Relaxed crystal structures

YRh6Si4 (P-6m2), relaxed in r2SCAN:
{"group": "P-6m2", "cell": {"a": 6.966, "c": 3.762}, "sites": [["Y", "1a", 0, 0, 0], ["Rh", "3j", 0.5328, 0.4672, 0], ["Rh", "3k", 0.1986, 0.8014, 0.5], ["Si", "1c", "1/3", "2/3", 0], ["Si", "3k", 0.7995, 0.2005, 0.5]]}

YRh2Si (P63/mmc), relaxed in r2SCAN:
{"group": "P6_3/mmc", "cell": {"a": 5.516, "c": 15.04}, "sites": [["Y", "2c", "1/3", "2/3", 0.25], ["Y", "4f", "1/3", "2/3", 0.0365], ["Rh", "12k", 0.1662, 0.3324, 0.6315], ["Si", "2a", 0, 0, 0], ["Si", "2b", 0, 0, 0.25], ["Si", "2d", "1/3", "2/3", 0.75]]}

YRh3Si2 (Imma), relaxed in r2SCAN:
{"group": "Imma", "cell": {"a": 7.133, "b": 9.571, "c": 5.522}, "sites": [["Y", "4e", 0, 0.25, 0.7081], ["Rh", "4c", 0.25, 0.25, 0.25], ["Rh", "8f", 0.2848, 0, 0], ["Si", "8h", 0, 0.078, 0.1954]]}

Y3Rh2Si3 (Cmcm), relaxed in r2SCAN:
{"group": "Cmcm", "cell": {"a": 4.177, "b": 10.655, "c": 13.749}, "sites": [["Y", "4c", 0, 0.1445, 0.25], ["Y", "8f", 0, 0.4203, 0.1136], ["Rh", "8f", 0, 0.2854, 0.5794], ["Si", "4c", 0, 0.8361, 0.25], ["Si", "8f", 0, 0.1117, 0.0396]]}

Y4Rh9Si5 (R-3m), relaxed in r2SCAN:
{"group": "R-3m", "cell": {"a": 5.507, "c": 33.471}, "sites": [["Y", "6c", 0, 0, 0.3512], ["Y", "6c", 0, 0, 0.4489], ["Rh", "9d", 0.5, 0, 0.5], ["Rh", "18h", 0.1663, 0.8337, 0.9414], ["Si", "3a", 0, 0, 0], ["Si", "6c", 0, 0, 0.1118], ["Si", "6c", 0, 0, 0.2216]]}

RhSi (P21/c), relaxed in r2SCAN:
{"group": "P2_1/c", "cell": {"a": 4.563, "b": 4.567, "c": 5.584, "beta": 114.92}, "sites": [["Rh", "4e", 0.2, 0.1432, 0.3802], ["Si", "4e", 0.2851, 0.646, 0.5555]]}
